Relaxed structures: Pm-3m MgPd(110) on P4/mmm CoPt(001)

3 cells of MgPd(110) on 6 of CoPt(001), with [1-11] along [100]; the film is strained by +4.1% and −1.8% in the plane and −1.1% along its normal. The learned potential PET-MAD placed the film on the substrate, for up to three pairs of terminations. DFT then relaxed up to 6 Å on each side of the interface, with the rest of the substrate held and the rest of the film rigid, and the same atoms of each slab alone.

The interface (24 Co, 18 Mg, 18 Pd and 24 Pt atoms), relaxed in r2SCAN+rVV10:
84
Lattice="5.3438 0 0 0 8.0157 0 0 0 40.32" pbc="T T F"
Pt 1.336 1.336 7.227
Pt 4.008 1.336 7.227
Pt 1.336 4.008 7.227
Pt 4.008 4.008 7.227
Pt 1.336 6.68 7.227
Pt 4.008 6.68 7.227
Co 0 0 9.083
Co 2.672 0 9.083
Co 0 2.672 9.083
Co 2.672 2.672 9.083
Co 0 5.344 9.083
Co 2.672 5.344 9.083
Pt 1.336 1.336 10.939
Pt 4.008 1.336 10.939
Pt 1.336 4.008 10.939
Pt 4.008 4.008 10.939
Pt 1.336 6.68 10.939
Pt 4.008 6.68 10.939
Co 0 0 12.794
Co 2.672 0 12.794
Co 0 2.672 12.794
Co 2.672 2.672 12.794
Co 0 5.344 12.794
Co 2.672 5.344 12.794
Pt 1.336 1.336 14.65
Pt 4.008 1.336 14.65
Pt 1.336 4.008 14.65
Pt 4.008 4.008 14.65
Pt 1.336 6.68 14.65
Pt 4.008 6.68 14.65
Co 2.656 0.011 16.484
Co 5.325 0.013 16.494
Co 0.013 2.675 16.499
Co 2.661 2.669 16.499
Co 0.015 5.335 16.483
Co 2.691 5.332 16.494
Pt 3.945 1.336 18.34
Pt 4.072 4.01 18.337
Pt 1.335 6.681 18.304
Pt 4.007 6.681 18.31
Pt 1.275 1.335 18.366
Pt 1.399 4.011 18.364
Co 5.341 2.646 20.173
Co 2.675 2.705 20.174
Co 0.096 5.384 20.163
Co 2.781 5.375 20.169
Co 2.575 7.979 20.164
Co 5.234 7.984 20.169
Pd 3.57 1.332 22.119
Pd 4.458 4.02 22.125
Pd 1.332 6.68 22.148
Mg 0.868 1.299 22.217
Mg 1.813 4.05 22.223
Mg 4.004 6.683 22.206
Pd 5.013 0.029 24.37
Mg 3.995 2.676 24.374
Pd 2.994 5.325 24.373
Mg 0.325 5.353 24.356
Mg 2.338 8.014 24.355
Pd 1.322 2.676 24.463
Pd 1.328 6.685 26.544
Mg 4 6.686 26.544
Mg 0.44 1.326 26.58
Pd 3.115 1.34 26.573
Mg 2.21 4.027 26.579
Pd 4.879 4.015 26.573
Mg 2.216 0.006 28.758
Pd 4.888 0.006 28.758
Pd 1.325 2.678 28.758
Mg 3.997 2.678 28.758
Mg 0.434 5.35 28.758
Pd 3.106 5.35 28.758
Mg 0.434 1.343 30.918
Mg 2.216 4.015 30.918
Mg 3.997 6.687 30.918
Pd 3.107 1.342 30.952
Pd 4.888 4.014 30.952
Pd 1.325 6.686 30.952
Pd 4.884 0.012 32.98
Pd 1.322 2.684 32.98
Pd 3.103 5.356 32.98
Mg 2.213 0.013 33.213
Mg 3.995 2.685 33.213
Mg 0.432 5.356 33.213

The strained slab of Pm-3m MgPd(110) alone (18 Mg and 18 Pd atoms), relaxed in r2SCAN+rVV10:
36
Lattice="5.3438 0 0 0 8.0157 0 0 0 25.6" pbc="T T F"
Mg 0.431 1.338 7.177
Mg 2.212 4.01 7.177
Mg 3.993 6.682 7.177
Pd 3.103 1.337 7.476
Pd 4.884 4.009 7.476
Pd 1.321 6.681 7.476
Mg 2.214 0 9.542
Pd 4.886 0 9.476
Pd 1.323 2.672 9.476
Mg 3.995 2.672 9.542
Mg 0.432 5.344 9.542
Pd 3.104 5.344 9.476
Mg 0.433 1.335 11.682
Pd 3.104 1.335 11.719
Mg 2.214 4.007 11.682
Pd 4.886 4.007 11.719
Pd 1.323 6.679 11.719
Mg 3.995 6.679 11.682
Pd 1.324 2.671 13.893
Mg 3.996 2.671 13.893
Mg 0.433 5.343 13.893
Pd 3.105 5.343 13.893
Mg 2.214 8.014 13.893
Pd 4.886 8.014 13.893
Mg 0.433 1.336 16.054
Pd 3.106 1.335 16.088
Mg 2.214 4.008 16.054
Pd 4.887 4.007 16.088
Pd 1.324 6.679 16.088
Mg 3.995 6.68 16.054
Pd 4.883 0.005 18.116
Pd 1.321 2.677 18.116
Pd 3.102 5.348 18.116
Mg 2.212 0.005 18.348
Mg 3.993 2.677 18.348
Mg 0.431 5.349 18.348

The interface (24 Co, 18 Mg, 18 Pd and 24 Pt atoms), relaxed in r2SCAN+rVV10:
84
Lattice="5.3438 0 0 0 8.0157 0 0 0 40.32" pbc="T T F"
Co 0 0 7.09
Co 2.672 0 7.09
Co 0 2.672 7.09
Co 2.672 2.672 7.09
Co 0 5.344 7.09
Co 2.672 5.344 7.09
Pt 1.336 1.336 8.945
Pt 4.008 1.336 8.945
Pt 1.336 4.008 8.945
Pt 4.008 4.008 8.945
Pt 1.336 6.68 8.945
Pt 4.008 6.68 8.945
Co 0 0 10.801
Co 2.672 0 10.801
Co 0 2.672 10.801
Co 2.672 2.672 10.801
Co 0 5.344 10.801
Co 2.672 5.344 10.801
Pt 1.336 1.336 12.656
Pt 4.008 1.336 12.656
Pt 1.336 4.008 12.656
Pt 4.008 4.008 12.656
Pt 1.336 6.68 12.656
Pt 4.008 6.68 12.656
Co 0 0 14.512
Co 2.672 0 14.512
Co 0 2.672 14.512
Co 2.672 2.672 14.512
Co 0 5.344 14.512
Co 2.672 5.344 14.512
Pt 1.331 1.333 16.357
Pt 4.003 1.332 16.359
Pt 1.344 4.007 16.357
Pt 4.016 4.009 16.358
Pt 1.332 6.678 16.354
Pt 4.004 6.678 16.362
Co 2.676 2.662 18.219
Co 5.341 2.676 18.22
Co 0.015 5.353 18.226
Co 2.666 5.365 18.235
Co 0.005 7.988 18.235
Co 2.653 8 18.227
Pt 1.307 1.339 20.017
Pt 3.982 1.328 20
Pt 1.37 3.997 20.014
Pt 4.038 4.007 20.005
Pt 1.325 6.674 20.077
Pt 3.997 6.675 20.075
Mg 0.15 5.326 22.091
Mg 2.461 8.013 22.094
Pd 5.141 0.099 22.227
Pd 2.813 5.234 22.227
Mg 3.916 2.667 22.279
Pd 1.246 2.667 22.418
Mg 3.962 6.672 24.34
Pd 3.053 1.297 24.446
Pd 4.829 4.028 24.442
Pd 1.29 6.674 24.359
Mg 0.382 1.312 24.476
Mg 2.158 4.016 24.465
Pd 1.274 2.665 26.635
Mg 3.946 2.664 26.61
Mg 0.4 5.355 26.597
Pd 3.078 5.353 26.608
Mg 2.151 7.986 26.6
Pd 4.816 7.987 26.613
Mg 0.383 1.327 28.803
Pd 3.055 1.327 28.803
Mg 2.165 3.999 28.803
Pd 4.837 3.999 28.803
Pd 1.274 6.671 28.803
Mg 3.946 6.671 28.803
Pd 1.274 2.664 30.997
Mg 3.946 2.665 30.963
Mg 0.383 5.337 30.963
Pd 3.056 5.335 30.997
Mg 2.164 8.009 30.963
Pd 4.837 8.007 30.997
Pd 3.052 1.333 33.025
Pd 4.834 4.005 33.025
Pd 1.271 6.677 33.025
Mg 0.381 1.334 33.258
Mg 2.162 4.006 33.258
Mg 3.944 6.678 33.258
